Relaxed structures from a DFT study of atomic H adsorbed on Ru(0001) precovered with 9.8 CH per nm²

They can include metastable forms and reference structures, such as a clean host or a free molecule. Learned potentials proposed many of the starting structures, and made any amorphous part.

A slab (C10H11Ru64), relaxed in rev-vdW-DF2 with the first 32 atoms held:
85
Lattice="10.8425 0 0 -5.4212 9.3898 0 0 0 22.5" pbc="T T F"
Ru 0 1.565 6
Ru 2.711 1.565 6
Ru 5.421 1.565 6
Ru 8.132 1.565 6
Ru -1.355 3.912 6
Ru 1.355 3.912 6
Ru 4.066 3.912 6
Ru 6.777 3.912 6
Ru -2.711 6.26 6
Ru 0 6.26 6
Ru 2.711 6.26 6
Ru 5.421 6.26 6
Ru -4.066 8.607 6
Ru -1.355 8.607 6
Ru 1.355 8.607 6
Ru 4.066 8.607 6
Ru 1.355 0.783 8.138
Ru 4.066 0.783 8.138
Ru 6.777 0.783 8.138
Ru 9.487 0.783 8.138
Ru 0 3.13 8.138
Ru 2.711 3.13 8.138
Ru 5.421 3.13 8.138
Ru 8.132 3.13 8.138
Ru -1.355 5.477 8.138
Ru 1.355 5.477 8.138
Ru 4.066 5.477 8.138
Ru 6.777 5.477 8.138
Ru -2.711 7.825 8.138
Ru 0 7.825 8.138
Ru 2.711 7.825 8.138
Ru 5.421 7.825 8.138
Ru 2.703 1.575 10.224
Ru 8.15 1.575 10.229
Ru 1.359 3.913 10.248
Ru 0.009 6.247 10.222
Ru -2.707 6.257 10.249
Ru -4.064 8.613 10.247
Ru 1.368 8.6 10.25
Ru 0.004 1.554 10.29
Ru 5.419 1.578 10.26
Ru -1.358 3.916 10.265
Ru 4.067 3.908 10.263
Ru 6.796 3.903 10.265
Ru 2.708 6.259 10.251
Ru 5.433 6.267 10.275
Ru -1.361 8.597 10.256
Ru 4.058 8.616 10.255
Ru 5.42 3.172 12.341
Ru 4.065 5.465 12.33
Ru 4.114 0.761 12.437
Ru 6.713 0.769 12.438
Ru 6.733 5.44 12.423
Ru -2.751 7.801 12.446
Ru 2.718 7.778 12.38
Ru 5.402 7.825 12.444
Ru 1.382 0.77 12.545
Ru 0.004 3.129 12.535
Ru 2.744 3.131 12.456
Ru 8.114 3.107 12.46
Ru -1.362 5.494 12.526
Ru 1.372 5.507 12.462
Ru 0.022 7.874 12.453
Ru 9.445 0.76 12.551
H 5.422 4.705 13.491
C 2.844 1.587 13.749
C 1.46 3.964 13.743
C -2.798 6.243 13.717
C 4.004 8.453 13.731
C 5.412 0.009 13.802
C -0.006 1.548 13.795
C 7.993 1.574 13.76
C -1.408 3.899 13.763
C 0.074 6.354 13.752
C -4.073 8.537 13.751
H 2.835 1.591 14.849
H 1.435 3.945 14.843
H -2.902 6.223 14.812
H 3.963 8.427 14.83
H -4.104 8.494 14.849
H 5.414 0.022 14.901
H -0.004 1.55 14.895
H 7.991 1.571 14.861
H -1.437 3.871 14.862
H 0.061 6.328 14.851

A slab (C10H11Ru64), relaxed in rev-vdW-DF2 with the first 32 atoms held:
85
Lattice="10.8425 0 0 -5.4212 9.3898 0 0 0 22.5" pbc="T T F"
Ru 0 1.565 6
Ru 2.711 1.565 6
Ru 5.421 1.565 6
Ru 8.132 1.565 6
Ru -1.355 3.912 6
Ru 1.355 3.912 6
Ru 4.066 3.912 6
Ru 6.777 3.912 6
Ru -2.711 6.26 6
Ru 0 6.26 6
Ru 2.711 6.26 6
Ru 5.421 6.26 6
Ru -4.066 8.607 6
Ru -1.355 8.607 6
Ru 1.355 8.607 6
Ru 4.066 8.607 6
Ru 1.355 0.783 8.138
Ru 4.066 0.783 8.138
Ru 6.777 0.783 8.138
Ru 9.487 0.783 8.138
Ru 0 3.13 8.138
Ru 2.711 3.13 8.138
Ru 5.421 3.13 8.138
Ru 8.132 3.13 8.138
Ru -1.355 5.477 8.138
Ru 1.355 5.477 8.138
Ru 4.066 5.477 8.138
Ru 6.777 5.477 8.138
Ru -2.711 7.825 8.138
Ru 0 7.825 8.138
Ru 2.711 7.825 8.138
Ru 5.421 7.825 8.138
Ru 0.005 1.565 10.249
Ru -1.344 3.899 10.221
Ru 6.776 3.903 10.25
Ru 5.421 6.266 10.246
Ru -4.073 8.619 10.223
Ru 1.375 8.615 10.233
Ru 2.711 1.561 10.251
Ru 5.441 1.557 10.273
Ru 8.13 1.567 10.274
Ru 1.358 3.908 10.256
Ru 4.083 3.918 10.263
Ru -2.715 6.25 10.253
Ru 0.011 6.252 10.251
Ru 2.705 6.268 10.258
Ru -1.355 8.621 10.259
Ru 4.072 8.596 10.286
Ru 4.04 0.833 12.34
Ru 2.724 3.115 12.309
Ru 5.37 3.111 12.434
Ru 1.359 5.427 12.382
Ru 4.053 5.46 12.449
Ru 6.744 5.455 12.438
Ru -2.654 7.798 12.435
Ru -0.059 7.798 12.437
Ru 1.404 0.788 12.456
Ru 6.76 0.756 12.512
Ru 9.496 0.78 12.533
Ru 8.138 3.147 12.523
Ru 0.023 3.162 12.461
Ru -1.334 5.523 12.453
Ru 2.679 7.799 12.544
Ru 5.455 7.812 12.538
H 5.388 1.554 13.486
C 0.115 1.619 13.74
C 6.704 3.912 13.712
C 2.651 6.095 13.725
C 5.426 6.19 13.745
C -3.923 8.627 13.744
C 8.116 1.557 13.776
C -1.277 4.003 13.753
C -1.36 7.046 13.803
C 1.244 8.564 13.766
C 4.071 8.585 13.79
H 0.091 1.6 14.839
H 6.606 3.881 14.807
H 2.608 6.072 14.824
H 5.398 6.149 14.844
H -3.934 8.63 14.844
H 8.097 1.547 14.876
H -1.29 3.976 14.852
H -1.359 7.054 14.902
H 1.223 8.553 14.866
H 4.071 8.585 14.89

A slab (C10H11Ru64), relaxed in rev-vdW-DF2 with the first 32 atoms held:
85
Lattice="10.8425 0 0 -5.4212 9.3898 0 0 0 22.5" pbc="T T F"
Ru 0 1.565 6
Ru 2.711 1.565 6
Ru 5.421 1.565 6
Ru 8.132 1.565 6
Ru -1.355 3.912 6
Ru 1.355 3.912 6
Ru 4.066 3.912 6
Ru 6.777 3.912 6
Ru -2.711 6.26 6
Ru 0 6.26 6
Ru 2.711 6.26 6
Ru 5.421 6.26 6
Ru -4.066 8.607 6
Ru -1.355 8.607 6
Ru 1.355 8.607 6
Ru 4.066 8.607 6
Ru 1.355 0.783 8.138
Ru 4.066 0.783 8.138
Ru 6.777 0.783 8.138
Ru 9.487 0.783 8.138
Ru 0 3.13 8.138
Ru 2.711 3.13 8.138
Ru 5.421 3.13 8.138
Ru 8.132 3.13 8.138
Ru -1.355 5.477 8.138
Ru 1.355 5.477 8.138
Ru 4.066 5.477 8.138
Ru 6.777 5.477 8.138
Ru -2.711 7.825 8.138
Ru 0 7.825 8.138
Ru 2.711 7.825 8.138
Ru 5.421 7.825 8.138
Ru 2.699 1.574 10.224
Ru 8.152 1.571 10.222
Ru 6.794 3.9 10.249
Ru 0.005 6.251 10.237
Ru 4.07 8.619 10.239
Ru 0 1.562 10.284
Ru 5.427 1.572 10.268
Ru -1.366 3.91 10.269
Ru 1.37 3.92 10.253
Ru 4.055 3.909 10.254
Ru -2.704 6.254 10.266
Ru 2.713 6.267 10.252
Ru 5.432 6.274 10.281
Ru -4.068 8.608 10.27
Ru -1.365 8.601 10.251
Ru 1.362 8.598 10.25
Ru 5.418 3.176 12.327
Ru 6.743 0.739 12.446
Ru 4.127 0.766 12.439
Ru 6.758 5.425 12.416
Ru 4.118 5.454 12.411
Ru -2.735 7.798 12.445
Ru 2.767 7.843 12.382
Ru 5.372 7.843 12.401
Ru -0.006 7.879 12.445
Ru 1.383 0.768 12.54
Ru 9.456 0.762 12.479
Ru 0.006 3.131 12.534
Ru 2.735 3.112 12.454
Ru 8.104 3.112 12.469
Ru -1.355 5.488 12.53
Ru 1.389 5.498 12.527
H 5.412 4.757 13.54
C 8.049 1.522 13.743
C -2.798 6.248 13.719
C 2.875 6.355 13.686
C -4.116 8.521 13.707
C 5.418 0.002 13.803
C -0.031 1.512 13.77
C 2.85 1.579 13.752
C -1.413 3.889 13.766
C 1.431 3.906 13.763
C 0.023 6.36 13.762
H 8.086 1.547 14.842
H -2.897 6.235 14.814
H 2.928 6.396 14.785
H -4.213 8.419 14.8
H 5.416 0.003 14.902
H -0.069 1.512 14.869
H 2.839 1.579 14.852
H -1.437 3.862 14.865
H 1.449 3.869 14.862
H 0.015 6.39 14.862

A slab (C10H11Ru64), relaxed in rev-vdW-DF2 with the first 32 atoms held:
85
Lattice="10.8425 0 0 -5.4212 9.3898 0 0 0 22.5" pbc="T T F"
Ru 0 1.565 6
Ru 2.711 1.565 6
Ru 5.421 1.565 6
Ru 8.132 1.565 6
Ru -1.355 3.912 6
Ru 1.355 3.912 6
Ru 4.066 3.912 6
Ru 6.777 3.912 6
Ru -2.711 6.26 6
Ru 0 6.26 6
Ru 2.711 6.26 6
Ru 5.421 6.26 6
Ru -4.066 8.607 6
Ru -1.355 8.607 6
Ru 1.355 8.607 6
Ru 4.066 8.607 6
Ru 1.355 0.783 8.138
Ru 4.066 0.783 8.138
Ru 6.777 0.783 8.138
Ru 9.487 0.783 8.138
Ru 0 3.13 8.138
Ru 2.711 3.13 8.138
Ru 5.421 3.13 8.138
Ru 8.132 3.13 8.138
Ru -1.355 5.477 8.138
Ru 1.355 5.477 8.138
Ru 4.066 5.477 8.138
Ru 6.777 5.477 8.138
Ru -2.711 7.825 8.138
Ru 0 7.825 8.138
Ru 2.711 7.825 8.138
Ru 5.421 7.825 8.138
Ru 8.152 1.557 10.249
Ru 1.364 3.898 10.223
Ru 4.062 3.906 10.249
Ru 2.722 6.252 10.246
Ru -1.363 8.618 10.228
Ru 4.084 8.617 10.229
Ru -0.004 1.565 10.27
Ru 2.714 1.563 10.251
Ru 5.423 1.558 10.27
Ru -1.361 3.901 10.258
Ru 6.789 3.92 10.262
Ru -0.005 6.249 10.255
Ru -2.712 6.266 10.252
Ru 5.412 6.267 10.254
Ru -4.066 8.595 10.286
Ru 1.351 8.621 10.258
Ru 6.809 0.838 12.345
Ru 5.438 3.138 12.332
Ru 8.083 3.089 12.397
Ru 4.063 5.426 12.376
Ru -1.395 5.459 12.443
Ru 6.754 5.461 12.448
Ru 0.044 7.792 12.435
Ru 2.64 7.806 12.438
Ru 1.355 0.78 12.532
Ru 4.096 0.783 12.511
Ru 9.451 0.766 12.467
Ru -0.007 3.148 12.527
Ru 2.719 3.163 12.461
Ru 1.378 5.525 12.453
Ru -2.692 7.811 12.539
Ru 5.373 7.8 12.546
H 5.453 1.575 13.453
C -1.459 3.89 13.699
C 5.349 6.099 13.724
C -2.72 6.184 13.747
C -0.06 1.553 13.761
C 2.763 1.617 13.754
C 1.421 4.006 13.754
C 1.344 7.048 13.803
C -4.083 8.585 13.79
C -1.247 8.578 13.757
C 3.919 8.611 13.757
H -1.588 3.859 14.792
H -2.749 6.141 14.845
H 5.304 6.071 14.823
H -0.088 1.522 14.86
H 2.744 1.629 14.854
H 1.412 3.983 14.854
H 1.344 7.057 14.902
H -4.08 8.588 14.89
H -1.232 8.573 14.857
H 3.92 8.609 14.857

A slab (C10H10Ru64), relaxed in rev-vdW-DF2 with the first 32 atoms held:
84
Lattice="10.8425 0 0 -5.4212 9.3898 0 0 0 22.5" pbc="T T F"
Ru 0 1.565 6
Ru 2.711 1.565 6
Ru 5.421 1.565 6
Ru 8.132 1.565 6
Ru -1.355 3.912 6
Ru 1.355 3.912 6
Ru 4.066 3.912 6
Ru 6.777 3.912 6
Ru -2.711 6.26 6
Ru 0 6.26 6
Ru 2.711 6.26 6
Ru 5.421 6.26 6
Ru -4.066 8.607 6
Ru -1.355 8.607 6
Ru 1.355 8.607 6
Ru 4.066 8.607 6
Ru 1.355 0.783 8.138
Ru 4.066 0.783 8.138
Ru 6.777 0.783 8.138
Ru 9.487 0.783 8.138
Ru 0 3.13 8.138
Ru 2.711 3.13 8.138
Ru 5.421 3.13 8.138
Ru 8.132 3.13 8.138
Ru -1.355 5.477 8.138
Ru 1.355 5.477 8.138
Ru 4.066 5.477 8.138
Ru 6.777 5.477 8.138
Ru -2.711 7.825 8.138
Ru 0 7.825 8.138
Ru 2.711 7.825 8.138
Ru 5.421 7.825 8.138
Ru 2.705 1.576 10.226
Ru 8.149 1.574 10.232
Ru 1.363 3.913 10.25
Ru 0.01 6.245 10.22
Ru 1.368 8.6 10.248
Ru 0.004 1.555 10.291
Ru 5.421 1.579 10.263
Ru -1.359 3.915 10.272
Ru 4.066 3.907 10.259
Ru 6.8 3.906 10.26
Ru -2.715 6.249 10.253
Ru 2.711 6.256 10.253
Ru 5.437 6.268 10.271
Ru -4.066 8.612 10.253
Ru -1.36 8.598 10.253
Ru 4.059 8.615 10.259
Ru 5.424 3.194 12.323
Ru 4.084 5.458 12.312
Ru 4.114 0.755 12.439
Ru 6.712 0.764 12.442
Ru 6.713 5.428 12.409
Ru -2.749 7.807 12.441
Ru 2.711 7.776 12.384
Ru 1.383 0.772 12.541
Ru 9.446 0.761 12.547
Ru 0.005 3.13 12.532
Ru 2.757 3.139 12.466
Ru 8.099 3.115 12.475
Ru -1.358 5.495 12.525
Ru 1.373 5.511 12.464
Ru 5.403 7.809 12.456
Ru 0.021 7.872 12.45
C 2.848 1.585 13.749
C 1.461 3.968 13.743
C -2.815 6.235 13.694
C -4.065 8.538 13.75
C 3.998 8.454 13.728
C 5.415 0.001 13.804
C -0.005 1.548 13.792
C 7.992 1.568 13.761
C -1.405 3.902 13.763
C 0.071 6.353 13.753
H 2.835 1.585 14.849
H 1.43 3.949 14.843
H -2.949 6.2 14.786
H 3.952 8.427 14.827
H -4.093 8.496 14.848
H 5.415 0.009 14.903
H -0.005 1.549 14.891
H 7.995 1.562 14.861
H -1.428 3.874 14.863
H 0.06 6.33 14.853
